Relaxed surfaces of CaMoO3 (Pnma)

Miller indices refer to the conventional cell with roughly a = 5.6 Å, b = 7.8 Å, c = 5.5 Å. A slab's termination, or an adsorbate's site, needn't be the most stable one. Unless it was free, the lattice is the bulk crystal's, which may come from another functional.

A (110) slab with OH added as an adsorbate (8 Ca, 1 H, 8 Mo and 25 O atoms, net moment 3 μB), relaxed in r2SCAN+U with the first 13 atoms held:
42
Lattice="5.4788 0 0 0 9.5822 0 0 0 24.4331" pbc="T T F"
O 3.413 8.693 5.985
O 0.489 2.573 6.08
Ca 5.348 0.124 6.598
O 0.861 7.728 6.747
Mo 2.548 8.229 7.435
Mo 0.076 3.305 7.609
O 4.322 4.623 8.029
O 1.649 0.147 8.269
O 4.794 1.743 8.348
Ca 0.031 6.663 8.588
O 4.258 8.608 8.613
O 2.37 6.743 8.681
Ca 2.76 1.842 9.285
O 1.45 3.764 8.825
Mo 0.027 0.268 9.746
Mo 2.954 4.986 9.712
O 4.47 6.082 10.704
Ca 2.966 8.004 10.717
O 3.51 3.345 10.871
O 0.726 8.277 10.855
O 3.883 0.5 11.026
O 1.165 1.517 11.007
O 1.702 5.525 11.243
Ca 0.283 3.595 11.369
Mo 0.206 6.684 12.072
Mo 2.828 1.884 12.215
Ca 0.024 0.174 12.803
O 4.055 7.739 12.983
O 5.186 5.033 13.217
O 4.607 2.259 13.338
Ca 2.859 5.174 13.294
O 1.703 3.218 13.358
O 1.416 7.31 13.365
O 2.1 0.446 13.731
Mo 2.86 8.37 14.345
Mo 5.386 3.569 14.494
O 4.335 0.081 15.05
O 3.739 4.101 15.196
Ca 2.756 2.124 15.264
H 4.859 9.243 15.74
O 0.728 2.869 15.892
O 2.538 7.718 15.873

A (110) slab with OH added as an adsorbate (8 Ca, 1 H, 8 Mo and 25 O atoms, net moment 1 μB), relaxed in r2SCAN+U with the first 13 atoms held:
42
Lattice="5.4788 0 0 0 9.5822 0 0 0 24.4331" pbc="T T F"
O 3.413 8.693 5.985
O 0.489 2.573 6.08
Ca 5.348 0.124 6.598
O 0.861 7.728 6.747
Mo 2.548 8.229 7.435
Mo 0.076 3.305 7.609
O 4.322 4.623 8.029
O 1.649 0.147 8.269
O 4.794 1.743 8.348
Ca 0.031 6.663 8.588
O 4.258 8.608 8.613
O 2.37 6.743 8.681
Ca 2.76 1.842 9.285
O 1.425 3.738 8.858
Mo 2.98 4.988 9.699
Mo 0.035 0.275 9.762
O 4.476 6.046 10.589
Ca 3.024 7.958 10.742
O 3.532 3.337 10.888
O 0.751 8.348 10.95
O 1.164 1.575 11.031
O 3.89 0.509 11.06
Ca 0.304 3.705 11.18
O 1.768 5.57 11.246
Mo 0.271 6.711 12.094
Mo 2.841 1.891 12.21
Ca 0.102 0.117 12.856
O 4.15 7.762 13.045
O 5.286 5.028 13.248
Ca 2.914 5.309 13.208
O 4.638 2.235 13.388
O 1.713 3.278 13.384
O 1.599 7.322 13.519
O 2.147 0.493 13.783
Mo 5.436 3.544 14.387
Mo 2.931 8.391 14.409
O 4.424 0.208 15.098
O 3.894 4.049 15.172
Ca 2.791 2.063 15.305
O 0.81 2.991 15.837
H 4.894 9.34 15.809
O 2.749 7.806 15.99

A (110) slab with OH added as an adsorbate (8 Ca, 1 H, 8 Mo and 25 O atoms, net moment 1 μB), relaxed in r2SCAN+U with the first 13 atoms held:
42
Lattice="5.4788 0 0 0 9.5822 0 0 0 24.4331" pbc="T T F"
O 3.413 8.693 5.985
O 0.489 2.573 6.08
Ca 5.348 0.124 6.598
O 0.861 7.728 6.747
Mo 2.548 8.229 7.435
Mo 0.076 3.305 7.609
O 4.322 4.623 8.029
O 1.649 0.147 8.269
O 4.794 1.743 8.348
Ca 0.031 6.663 8.588
O 4.258 8.608 8.613
O 2.37 6.743 8.681
Ca 2.76 1.842 9.285
O 1.443 3.759 8.83
Mo 0.043 0.267 9.745
Mo 2.969 4.989 9.708
O 4.465 6.09 10.642
Ca 3.017 8.003 10.716
O 3.511 3.349 10.873
O 0.75 8.322 10.923
O 3.907 0.51 11.029
O 1.18 1.531 11.004
O 1.69 5.572 11.234
Ca 0.273 3.6 11.349
Mo 0.277 6.691 12.065
Mo 2.856 1.888 12.215
Ca 0.102 0.221 12.814
O 4.219 7.754 12.951
O 5.244 5.064 13.232
O 4.636 2.281 13.326
O 1.721 3.229 13.34
Ca 2.899 5.176 13.309
O 1.608 7.306 13.373
O 2.161 0.444 13.774
Mo 2.969 8.358 14.319
Mo 5.442 3.575 14.485
O 4.426 0.125 15.023
O 3.779 4.101 15.17
Ca 2.807 2.131 15.274
H 4.937 9.285 15.723
O 2.815 7.638 15.842
O 0.78 2.912 15.899

A (110) slab with OH added as an adsorbate (8 Ca, 1 H, 8 Mo and 25 O atoms, net moment 1 μB), relaxed in r2SCAN+U with the first 13 atoms held:
42
Lattice="5.4788 0 0 0 9.5822 0 0 0 24.4331" pbc="T T F"
O 3.413 8.693 5.985
O 0.489 2.573 6.08
Ca 5.348 0.124 6.598
O 0.861 7.728 6.747
Mo 2.548 8.229 7.435
Mo 0.076 3.305 7.609
O 4.322 4.623 8.029
O 1.649 0.147 8.269
O 4.794 1.743 8.348
Ca 0.031 6.663 8.588
O 4.258 8.608 8.613
O 2.37 6.743 8.681
Ca 2.76 1.842 9.285
O 1.438 3.755 8.837
Mo 0.032 0.274 9.749
Mo 2.969 4.995 9.706
O 4.479 6.088 10.636
Ca 3.012 7.986 10.74
O 3.522 3.351 10.857
O 0.706 8.288 10.931
O 3.893 0.515 11.031
O 1.169 1.534 11.007
O 1.73 5.589 11.235
Ca 0.289 3.644 11.309
Mo 0.252 6.724 12.076
Mo 2.841 1.915 12.208
Ca 0.056 0.234 12.85
O 4.137 7.804 12.995
O 5.218 5.123 13.182
O 4.626 2.328 13.321
O 1.711 3.279 13.325
Ca 2.874 5.253 13.276
O 1.538 7.342 13.415
O 2.134 0.498 13.749
Mo 2.912 8.417 14.36
Mo 5.435 3.616 14.469
O 4.378 0.189 15.057
O 3.787 4.166 15.15
Ca 2.81 2.174 15.252
H 4.902 9.358 15.751
O 0.765 2.932 15.873
O 2.645 7.778 15.902

A (110) slab with O added as an adsorbate (8 Ca, 8 Mo and 25 O atoms), relaxed in r2SCAN+U with the first 13 atoms held:
41
Lattice="5.4788 0 0 0 9.5822 0 0 0 24.4331" pbc="T T F"
O 3.413 8.693 5.985
O 0.489 2.573 6.08
Ca 5.348 0.124 6.598
O 0.861 7.728 6.747
Mo 2.548 8.229 7.435
Mo 0.076 3.305 7.609
O 4.322 4.623 8.029
O 1.649 0.147 8.269
O 4.794 1.743 8.348
Ca 0.031 6.663 8.588
O 4.258 8.608 8.613
O 2.37 6.743 8.681
Ca 2.76 1.842 9.285
O 1.427 3.757 8.861
Mo 0.026 0.28 9.744
Mo 2.987 4.988 9.726
O 4.55 6.026 10.616
Ca 3 7.966 10.709
O 3.558 3.322 10.838
O 0.684 8.25 10.834
O 1.184 1.528 11.023
O 3.893 0.498 11.051
Ca 0.318 3.658 11.317
O 1.821 5.626 11.307
Mo 0.283 6.725 12.052
Mo 2.862 1.93 12.222
Ca 0.098 0.204 12.831
O 4.099 7.762 12.921
O 5.255 5.174 13.239
O 4.668 2.316 13.332
O 1.747 3.33 13.314
O 1.506 7.564 13.312
Ca 2.881 5.344 13.481
O 2.077 0.535 13.802
Mo 3.041 8.502 14.274
Mo 0.005 3.613 14.467
O 4.293 0.021 14.915
O 3.819 4.118 15.174
Ca 2.855 2.146 15.284
O 2.767 7.453 15.591
O 0.824 2.972 15.877

A (110) slab with O added as an adsorbate (8 Ca, 8 Mo and 25 O atoms), relaxed in r2SCAN+U with the first 13 atoms held:
41
Lattice="5.4788 0 0 0 9.5822 0 0 0 24.4331" pbc="T T F"
O 3.413 8.693 5.985
O 0.489 2.573 6.08
Ca 5.348 0.124 6.598
O 0.861 7.728 6.747
Mo 2.548 8.229 7.435
Mo 0.076 3.305 7.609
O 4.322 4.623 8.029
O 1.649 0.147 8.269
O 4.794 1.743 8.348
Ca 0.031 6.663 8.588
O 4.258 8.608 8.613
O 2.37 6.743 8.681
Ca 2.76 1.842 9.285
O 1.409 3.731 8.89
Mo 0.03 0.27 9.748
Mo 2.993 4.971 9.741
O 4.569 5.955 10.556
Ca 3.008 7.914 10.725
O 0.732 8.299 10.841
O 3.563 3.283 10.855
O 3.88 0.53 11.083
O 1.239 1.524 11.059
Ca 0.319 3.71 11.265
O 1.886 5.604 11.365
Mo 0.291 6.694 12.058
Mo 2.863 1.894 12.216
Ca 0.173 0.112 12.853
O 4.144 7.803 12.876
O 1.799 3.199 13.229
O 4.614 2.199 13.28
O 5.272 5.048 13.313
O 1.519 7.656 13.403
Ca 2.851 5.286 13.598
O 2.151 0.533 13.745
Mo 3.082 8.362 14.266
Mo 5.443 3.506 14.436
O 4.171 9.539 15.093
O 3.795 3.921 15.198
Ca 2.852 1.944 15.372
O 3.04 7.062 15.405
O 0.842 2.889 15.826

A (110) slab with O added as an adsorbate (8 Ca, 8 Mo and 25 O atoms), relaxed in r2SCAN+U with the first 13 atoms held:
41
Lattice="5.4788 0 0 0 9.5822 0 0 0 24.4331" pbc="T T F"
O 3.413 8.693 5.985
O 0.489 2.573 6.08
Ca 5.348 0.124 6.598
O 0.861 7.728 6.747
Mo 2.548 8.229 7.435
Mo 0.076 3.305 7.609
O 4.322 4.623 8.029
O 1.649 0.147 8.269
O 4.794 1.743 8.348
Ca 0.031 6.663 8.588
O 4.258 8.608 8.613
O 2.37 6.743 8.681
Ca 2.76 1.842 9.285
O 1.427 3.754 8.852
Mo 0.035 0.285 9.741
Mo 2.996 4.982 9.711
O 4.529 6.013 10.589
Ca 3.055 7.98 10.732
O 3.562 3.323 10.818
O 0.703 8.256 10.845
O 1.205 1.535 11.026
O 3.917 0.516 11.051
Ca 0.298 3.638 11.322
O 1.787 5.621 11.296
Mo 0.361 6.72 12.01
Mo 2.897 1.949 12.23
Ca 0.194 0.251 12.854
O 4.285 7.832 12.887
O 1.698 7.643 13.233
O 4.727 2.371 13.294
O 1.795 3.379 13.303
O 5.321 5.244 13.29
Ca 2.916 5.387 13.572
O 2.159 0.573 13.83
Mo 3.155 8.503 14.225
Mo 0.067 3.643 14.467
O 4.362 0.064 14.915
O 3.879 4.125 15.187
Ca 2.924 2.143 15.301
O 2.981 7.358 15.488
O 0.881 2.976 15.868

A (110) slab with O added as an adsorbate (8 Ca, 8 Mo and 25 O atoms), relaxed in r2SCAN+U with the first 13 atoms held:
41
Lattice="5.4788 0 0 0 9.5822 0 0 0 24.4331" pbc="T T F"
O 3.413 8.693 5.985
O 0.489 2.573 6.08
Ca 5.348 0.124 6.598
O 0.861 7.728 6.747
Mo 2.548 8.229 7.435
Mo 0.076 3.305 7.609
O 4.322 4.623 8.029
O 1.649 0.147 8.269
O 4.794 1.743 8.348
Ca 0.031 6.663 8.588
O 4.258 8.608 8.613
O 2.37 6.743 8.681
Ca 2.76 1.842 9.285
O 1.428 3.756 8.858
Mo 0.026 0.278 9.739
Mo 2.984 4.984 9.729
O 4.537 6.027 10.622
Ca 3.001 7.971 10.707
O 3.557 3.323 10.841
O 0.686 8.236 10.815
O 3.893 0.505 11.039
O 1.184 1.525 11.027
Ca 0.316 3.653 11.327
O 1.811 5.598 11.316
Mo 0.286 6.72 12.045
Mo 2.868 1.926 12.222
Ca 0.115 0.216 12.818
O 4.141 7.823 12.897
O 4.669 2.304 13.342
O 1.746 3.311 13.333
O 5.249 5.179 13.257
O 1.529 7.561 13.277
Ca 2.856 5.337 13.526
O 2.096 0.514 13.793
Mo 3.074 8.48 14.264
Mo 5.473 3.609 14.479
O 4.27 0.006 14.986
O 3.815 4.102 15.194
Ca 2.838 2.132 15.283
O 2.831 7.312 15.491
O 0.815 2.961 15.887

A (110) slab with O added as an adsorbate (8 Ca, 8 Mo and 25 O atoms, net moment 2 μB), relaxed in r2SCAN+U with the first 13 atoms held:
41
Lattice="5.4788 0 0 0 9.5822 0 0 0 24.4331" pbc="T T F"
O 3.413 8.693 5.985
O 0.489 2.573 6.08
Ca 5.348 0.124 6.598
O 0.861 7.728 6.747
Mo 2.548 8.229 7.435
Mo 0.076 3.305 7.609
O 4.322 4.623 8.029
O 1.649 0.147 8.269
O 4.794 1.743 8.348
Ca 0.031 6.663 8.588
O 4.258 8.608 8.613
O 2.37 6.743 8.681
Ca 2.76 1.842 9.285
O 1.414 3.759 8.874
Mo 0.04 0.256 9.735
Mo 2.971 5.001 9.751
O 4.529 6.004 10.592
Ca 2.995 7.98 10.711
O 3.535 3.373 10.929
O 0.702 8.277 10.949
O 3.9 0.523 10.976
O 1.17 1.561 10.979
Ca 0.321 3.703 11.185
O 1.779 5.617 11.381
Mo 2.843 1.813 12.198
Mo 0.168 6.69 12.17
Ca 0.149 0.089 12.739
O 3.934 7.858 12.914
O 5.233 4.898 13.328
Ca 2.89 4.957 13.289
O 1.579 3.06 13.359
O 2.248 0.363 13.511
O 4.575 1.924 13.591
O 1.016 7.716 13.839
Mo 2.738 8.072 14.371
Mo 5.373 3.369 14.45
O 3.031 6.465 14.981
O 3.801 3.728 15.212
Ca 2.664 1.712 15.294
O 3.114 9.084 15.769
O 0.798 2.893 15.876

A (110) slab (8 Ca, 8 Mo and 24 O atoms, net moment 2 μB), relaxed in r2SCAN+U with the first 13 atoms held:
40
Lattice="5.4788 0 0 0 9.5822 0 0 0 24.4331" pbc="T T F"
O 3.413 8.693 5.985
O 0.489 2.573 6.08
Ca 5.348 0.124 6.598
O 0.861 7.728 6.747
Mo 2.548 8.229 7.435
Mo 0.076 3.305 7.609
O 4.322 4.623 8.029
O 1.649 0.147 8.269
O 4.794 1.743 8.348
Ca 0.031 6.663 8.588
O 4.258 8.608 8.613
O 2.37 6.743 8.681
Ca 2.76 1.842 9.285
O 1.438 3.776 8.833
Mo 0.034 0.262 9.734
Mo 2.976 4.999 9.724
O 4.5 6.096 10.636
Ca 3.015 7.976 10.723
O 3.518 3.357 10.883
O 3.869 0.517 10.999
O 1.133 1.578 10.963
O 0.746 8.312 10.962
Ca 0.285 3.694 11.253
O 1.71 5.62 11.257
Mo 0.249 6.694 12.144
Mo 2.787 1.892 12.216
Ca 0.009 0.19 12.692
O 4.158 7.72 12.968
O 5.134 5.001 13.212
O 1.564 3.197 13.287
Ca 2.809 5.177 13.341
O 2.006 0.496 13.617
O 4.445 2.016 13.622
O 1.541 7.192 13.557
Mo 2.895 8.527 14.312
Mo 5.324 3.517 14.47
O 3.635 4.033 15.143
Ca 2.641 2.057 15.335
O 0.701 3.062 15.926
O 3.297 9.14 15.891

A (110) slab with O2H added as an adsorbate (8 Ca, 1 H, 8 Mo and 26 O atoms, net moment 1 μB), relaxed in r2SCAN+U with the first 13 atoms held:
43
Lattice="5.4788 0 0 0 9.5822 0 0 0 24.4331" pbc="T T F"
O 3.413 8.693 5.985
O 0.489 2.573 6.08
Ca 5.348 0.124 6.598
O 0.861 7.728 6.747
Mo 2.548 8.229 7.435
Mo 0.076 3.305 7.609
O 4.322 4.623 8.029
O 1.649 0.147 8.269
O 4.794 1.743 8.348
Ca 0.031 6.663 8.588
O 4.258 8.608 8.613
O 2.37 6.743 8.681
Ca 2.76 1.842 9.285
O 1.439 3.743 8.838
Mo 0.042 0.267 9.745
Mo 2.963 4.985 9.701
O 4.441 6.096 10.619
Ca 3.017 8.015 10.709
O 3.502 3.349 10.899
O 0.75 8.314 10.904
O 3.922 0.517 11.043
O 1.189 1.52 11.012
O 1.658 5.557 11.2
Ca 0.281 3.591 11.311
Mo 0.253 6.688 12.041
Mo 2.859 1.87 12.247
Ca 0.149 0.207 12.811
O 4.192 7.727 12.909
O 5.193 5.038 13.167
Ca 2.852 5.165 13.247
O 1.653 3.201 13.334
O 1.573 7.309 13.351
O 4.574 2.188 13.486
O 2.21 0.434 13.829
Mo 2.97 8.311 14.322
Mo 5.379 3.62 14.477
O 4.665 9.279 14.933
O 3.7 4.171 15.121
Ca 2.677 2.246 15.303
O 2.77 7.608 15.849
O 0.744 3.187 15.95
O 4.334 0.562 16.061
H 4.247 9.476 16.758

A (110) slab with O2H added as an adsorbate (8 Ca, 1 H, 8 Mo and 26 O atoms, net moment 1 μB), relaxed in r2SCAN+U with the first 13 atoms held:
43
Lattice="5.4788 0 0 0 9.5822 0 0 0 24.4331" pbc="T T F"
O 3.413 8.693 5.985
O 0.489 2.573 6.08
Ca 5.348 0.124 6.598
O 0.861 7.728 6.747
Mo 2.548 8.229 7.435
Mo 0.076 3.305 7.609
O 4.322 4.623 8.029
O 1.649 0.147 8.269
O 4.794 1.743 8.348
Ca 0.031 6.663 8.588
O 4.258 8.608 8.613
O 2.37 6.743 8.681
Ca 2.76 1.842 9.285
O 1.423 3.767 8.862
Mo 0.044 0.259 9.733
Mo 2.974 5.006 9.758
O 4.525 6.048 10.592
Ca 2.992 7.964 10.696
O 3.552 3.36 10.897
O 3.911 0.497 11
O 1.171 1.568 10.972
O 0.718 8.314 10.976
Ca 0.329 3.713 11.263
O 1.792 5.655 11.394
Mo 2.863 1.87 12.187
Mo 0.173 6.701 12.171
Ca 0.126 0.182 12.702
O 3.911 7.799 13.031
O 1.619 3.095 13.323
O 5.184 4.95 13.281
Ca 2.856 5.011 13.411
O 2.267 0.357 13.502
O 4.525 1.959 13.595
O 1.056 7.718 13.859
Mo 2.711 8.309 14.347
Mo 5.383 3.431 14.507
O 3.702 3.856 15.206
Ca 2.676 1.928 15.294
O 2.669 6.526 15.271
O 4.067 6.752 15.561
O 3.005 9.203 15.838
O 0.757 2.917 15.951
H 4.029 7.043 16.488

A (110) slab with O2H added as an adsorbate (8 Ca, 1 H, 8 Mo and 26 O atoms, net moment 1 μB), relaxed in r2SCAN+U with the first 13 atoms held:
43
Lattice="5.4788 0 0 0 9.5822 0 0 0 24.4331" pbc="T T F"
O 3.413 8.693 5.985
O 0.489 2.573 6.08
Ca 5.348 0.124 6.598
O 0.861 7.728 6.747
Mo 2.548 8.229 7.435
Mo 0.076 3.305 7.609
O 4.322 4.623 8.029
O 1.649 0.147 8.269
O 4.794 1.743 8.348
Ca 0.031 6.663 8.588
O 4.258 8.608 8.613
O 2.37 6.743 8.681
Ca 2.76 1.842 9.285
O 1.422 3.777 8.859
Mo 0.033 0.26 9.729
Mo 2.965 5.01 9.75
O 4.522 6.053 10.639
Ca 2.985 7.999 10.744
O 3.542 3.371 10.867
O 3.896 0.527 10.968
O 1.162 1.544 10.959
O 0.671 8.254 10.972
Ca 0.317 3.677 11.253
O 1.752 5.652 11.344
Mo 2.837 1.873 12.185
Mo 0.162 6.709 12.151
Ca 0.085 0.18 12.736
O 4.014 7.885 12.944
O 5.151 5.018 13.207
O 1.594 3.149 13.276
Ca 2.809 5.074 13.382
O 2.195 0.401 13.482
O 4.531 2.033 13.552
O 1.148 7.542 13.675
Mo 2.765 8.286 14.365
Mo 5.397 3.481 14.481
O 3.238 6.517 15.095
O 3.705 3.836 15.222
Ca 2.679 1.876 15.26
O 2.116 5.798 15.706
O 3.099 9.212 15.805
O 0.785 2.964 15.903
H 2.637 4.994 15.965

A (110) slab with O2H added as an adsorbate (8 Ca, 1 H, 8 Mo and 26 O atoms, net moment 1 μB), relaxed in r2SCAN+U with the first 13 atoms held:
43
Lattice="5.4788 0 0 0 9.5822 0 0 0 24.4331" pbc="T T F"
O 3.413 8.693 5.985
O 0.489 2.573 6.08
Ca 5.348 0.124 6.598
O 0.861 7.728 6.747
Mo 2.548 8.229 7.435
Mo 0.076 3.305 7.609
O 4.322 4.623 8.029
O 1.649 0.147 8.269
O 4.794 1.743 8.348
Ca 0.031 6.663 8.588
O 4.258 8.608 8.613
O 2.37 6.743 8.681
Ca 2.76 1.842 9.285
O 1.431 3.745 8.851
Mo 0.03 0.276 9.749
Mo 2.968 4.989 9.707
O 4.476 6.083 10.607
Ca 3.009 7.992 10.722
O 3.524 3.342 10.877
O 0.702 8.275 10.897
O 3.908 0.515 11.049
O 1.181 1.52 11.018
O 1.721 5.596 11.223
Ca 0.31 3.644 11.269
Mo 0.225 6.724 12.051
Mo 2.851 1.897 12.245
Ca 0.12 0.202 12.838
O 4.076 7.748 12.93
O 5.177 5.104 13.138
O 1.652 3.262 13.314
Ca 2.825 5.273 13.272
O 1.457 7.396 13.4
O 4.575 2.225 13.48
O 2.189 0.503 13.825
Mo 2.915 8.368 14.354
Mo 5.377 3.661 14.452
O 4.628 9.307 14.96
O 3.709 4.225 15.104
Ca 2.674 2.308 15.29
O 0.741 3.253 15.93
O 2.664 7.662 15.871
O 4.32 0.647 16.053
H 4.323 0.028 16.798

A (110) slab with O2H added as an adsorbate (8 Ca, 1 H, 8 Mo and 26 O atoms, net moment 1 μB), relaxed in r2SCAN+U with the first 13 atoms held:
43
Lattice="5.4788 0 0 0 9.5822 0 0 0 24.4331" pbc="T T F"
O 3.413 8.693 5.985
O 0.489 2.573 6.08
Ca 5.348 0.124 6.598
O 0.861 7.728 6.747
Mo 2.548 8.229 7.435
Mo 0.076 3.305 7.609
O 4.322 4.623 8.029
O 1.649 0.147 8.269
O 4.794 1.743 8.348
Ca 0.031 6.663 8.588
O 4.258 8.608 8.613
O 2.37 6.743 8.681
Ca 2.76 1.842 9.285
O 1.417 3.728 8.872
Mo 2.978 4.982 9.701
Mo 0.034 0.279 9.764
O 4.484 6.038 10.551
Ca 3.026 7.961 10.732
O 3.531 3.328 10.904
O 0.752 8.344 10.93
O 1.175 1.565 11.049
O 3.905 0.517 11.081
Ca 0.314 3.703 11.156
O 1.767 5.577 11.243
Mo 0.246 6.712 12.065
Mo 2.846 1.882 12.246
Ca 0.164 0.097 12.846
O 4.085 7.703 12.977
O 5.221 5.008 13.176
Ca 2.856 5.349 13.223
O 1.643 3.259 13.39
O 1.516 7.389 13.509
O 4.581 2.159 13.57
O 2.196 0.508 13.852
Mo 5.356 3.602 14.392
Mo 2.936 8.354 14.4
O 4.668 9.333 14.971
O 3.804 4.15 15.134
Ca 2.638 2.219 15.317
O 0.76 3.265 15.882
O 2.779 7.709 15.964
O 4.361 0.66 16.082
H 4.294 0.011 16.798

A (110) slab with O2H added as an adsorbate (8 Ca, 1 H, 8 Mo and 26 O atoms, net moment 1 μB), relaxed in r2SCAN+U with the first 13 atoms held:
43
Lattice="5.4788 0 0 0 9.5822 0 0 0 24.4331" pbc="T T F"
O 3.413 8.693 5.985
O 0.489 2.573 6.08
Ca 5.348 0.124 6.598
O 0.861 7.728 6.747
Mo 2.548 8.229 7.435
Mo 0.076 3.305 7.609
O 4.322 4.623 8.029
O 1.649 0.147 8.269
O 4.794 1.743 8.348
Ca 0.031 6.663 8.588
O 4.258 8.608 8.613
O 2.37 6.743 8.681
Ca 2.76 1.842 9.285
O 1.433 3.743 8.847
Mo 2.969 4.992 9.711
Mo 0.043 0.271 9.754
O 4.457 6.099 10.585
Ca 3.017 7.988 10.686
O 3.505 3.35 10.924
O 1.173 1.555 11.01
O 0.767 8.368 10.978
O 3.909 0.512 11.05
O 1.721 5.589 11.232
Ca 0.296 3.658 11.273
Mo 0.241 6.703 12.078
Mo 2.843 1.882 12.245
Ca 0.101 0.249 12.79
O 4.096 7.736 12.993
O 5.197 5.022 13.17
Ca 2.871 5.141 13.22
O 1.645 3.188 13.347
O 4.526 2.188 13.527
O 1.531 7.329 13.544
O 2.19 0.445 13.854
Mo 2.873 8.345 14.304
Mo 5.373 3.621 14.482
O 4.647 9.275 14.874
O 3.7 4.197 15.134
Ca 2.692 2.28 15.341
O 2.749 7.858 15.931
O 4.363 0.52 16.038
O 0.748 3.214 15.959
H 4.139 9.4 16.677

A (110) slab with O2H added as an adsorbate (8 Ca, 1 H, 8 Mo and 26 O atoms, net moment 1 μB), relaxed in r2SCAN+U with the first 13 atoms held:
43
Lattice="5.4788 0 0 0 9.5822 0 0 0 24.4331" pbc="T T F"
O 3.413 8.693 5.985
O 0.489 2.573 6.08
Ca 5.348 0.124 6.598
O 0.861 7.728 6.747
Mo 2.548 8.229 7.435
Mo 0.076 3.305 7.609
O 4.322 4.623 8.029
O 1.649 0.147 8.269
O 4.794 1.743 8.348
Ca 0.031 6.663 8.588
O 4.258 8.608 8.613
O 2.37 6.743 8.681
Ca 2.76 1.842 9.285
O 1.421 3.758 8.864
Mo 0.048 0.264 9.738
Mo 2.979 5.002 9.745
O 4.539 6.009 10.573
Ca 3.012 7.953 10.749
O 3.527 3.322 10.935
O 0.73 8.316 10.939
O 3.894 0.561 11.022
O 1.192 1.572 10.978
Ca 0.337 3.724 11.237
O 1.822 5.63 11.357
Mo 2.872 1.868 12.192
Mo 0.203 6.697 12.154
Ca 0.162 0.11 12.754
O 4.041 7.868 12.935
O 1.745 3.118 13.229
O 5.22 4.919 13.245
O 2.301 0.446 13.439
Ca 2.878 5.109 13.398
O 4.581 2.008 13.513
O 1.222 7.604 13.766
Mo 2.833 8.265 14.387
Mo 5.439 3.451 14.469
O 3.335 6.521 15.129
Ca 2.786 1.845 15.314
O 3.796 3.806 15.284
O 2.237 5.778 15.75
O 3.171 9.234 15.809
O 0.874 2.875 15.85
H 2.777 4.975 15.983

A (110) slab with O2H added as an adsorbate (8 Ca, 1 H, 8 Mo and 26 O atoms, net moment 1 μB), relaxed in r2SCAN+U with the first 13 atoms held:
43
Lattice="5.4788 0 0 0 9.5822 0 0 0 24.4331" pbc="T T F"
O 3.413 8.693 5.985
O 0.489 2.573 6.08
Ca 5.348 0.124 6.598
O 0.861 7.728 6.747
Mo 2.548 8.229 7.435
Mo 0.076 3.305 7.609
O 4.322 4.623 8.029
O 1.649 0.147 8.269
O 4.794 1.743 8.348
Ca 0.031 6.663 8.588
O 4.258 8.608 8.613
O 2.37 6.743 8.681
Ca 2.76 1.842 9.285
O 1.415 3.752 8.872
Mo 0.041 0.258 9.739
Mo 2.972 4.998 9.741
O 4.516 6.017 10.58
Ca 3.007 7.966 10.733
O 3.546 3.356 10.899
O 0.715 8.284 10.948
O 3.905 0.523 11.001
O 1.178 1.564 10.996
Ca 0.318 3.708 11.17
O 1.777 5.605 11.357
Mo 2.857 1.847 12.2
Mo 0.173 6.684 12.159
Ca 0.144 0.069 12.737
O 3.995 7.832 12.956
O 5.189 4.888 13.286
Ca 2.837 5.087 13.326
O 1.604 3.107 13.366
O 2.221 0.415 13.547
O 4.594 1.948 13.623
O 1.169 7.579 13.778
Mo 5.401 3.412 14.445
Mo 2.778 8.248 14.399
O 3.238 6.439 15.113
Ca 2.688 1.784 15.312
O 3.849 3.761 15.288
O 2.063 5.716 15.627
O 0.854 2.987 15.879
O 3.12 9.179 15.854
H 2.536 4.98 16.061

A (110) slab (8 Ca, 8 Mo and 24 O atoms), relaxed in r2SCAN+U with the first 13 atoms held:
40
Lattice="5.4788 0 0 0 9.5822 0 0 0 24.4331" pbc="T T F"
O 3.413 8.693 5.985
O 0.489 2.573 6.08
Ca 5.348 0.124 6.598
O 0.861 7.728 6.747
Mo 2.548 8.229 7.435
Mo 0.076 3.305 7.609
O 4.322 4.623 8.029
O 1.649 0.147 8.269
O 4.794 1.743 8.348
Ca 0.031 6.663 8.588
O 4.258 8.608 8.613
O 2.37 6.743 8.681
Ca 2.76 1.842 9.285
O 1.426 3.765 8.853
Mo 0.044 0.259 9.735
Mo 2.979 5.011 9.739
O 4.516 6.057 10.587
Ca 3.03 7.963 10.795
O 3.872 0.585 11.004
O 1.147 1.608 10.958
O 3.5 3.323 10.956
O 0.747 8.334 10.981
Ca 0.3 3.755 11.195
O 1.793 5.587 11.319
Mo 2.797 1.886 12.186
Mo 0.234 6.683 12.189
Ca 0.047 0.167 12.707
O 4.115 7.886 12.968
O 5.153 4.92 13.217
O 2.237 0.371 13.328
O 1.649 3.091 13.25
Ca 2.82 5.148 13.371
O 4.449 1.989 13.584
O 1.536 7.028 13.881
Mo 2.785 8.378 14.406
Mo 5.318 3.472 14.462
O 3.671 3.961 15.193
Ca 2.687 1.949 15.334
O 0.736 2.929 15.87
O 3.072 9.253 15.904

A (110) slab with OH added as an adsorbate (8 Ca, 1 H, 8 Mo and 25 O atoms, net moment 1 μB), relaxed in r2SCAN+U with the first 13 atoms held:
42
Lattice="5.4788 0 0 0 9.5822 0 0 0 24.4331" pbc="T T F"
O 3.413 8.693 5.985
O 0.489 2.573 6.08
Ca 5.348 0.124 6.598
O 0.861 7.728 6.747
Mo 2.548 8.229 7.435
Mo 0.076 3.305 7.609
O 4.322 4.623 8.029
O 1.649 0.147 8.269
O 4.794 1.743 8.348
Ca 0.031 6.663 8.588
O 4.258 8.608 8.613
O 2.37 6.743 8.681
Ca 2.76 1.842 9.285
O 1.424 3.758 8.86
Mo 0.042 0.256 9.748
Mo 2.984 5 9.757
O 4.535 6.084 10.57
Ca 3.015 7.921 10.736
O 3.547 3.306 10.829
O 3.865 0.538 11.045
O 1.196 1.563 11.002
O 0.76 8.363 11.035
Ca 0.285 3.728 11.261
O 1.837 5.618 11.381
Mo 2.848 1.914 12.184
Mo 0.235 6.651 12.173
Ca 0.078 0.236 12.746
O 5.083 4.858 13.13
O 4.152 7.85 13.082
O 1.75 3.152 13.23
O 4.38 2.09 13.406
O 2.174 0.437 13.546
Ca 2.798 5.118 13.611
O 1.498 7.263 13.863
Mo 2.841 8.436 14.301
Mo 0.018 3.488 14.566
Ca 2.864 1.913 15.366
O 3.887 3.931 15.357
O 1.189 4.847 15.412
O 0.632 2.101 15.505
O 3.349 9.144 15.823
H 0.787 5.399 16.088
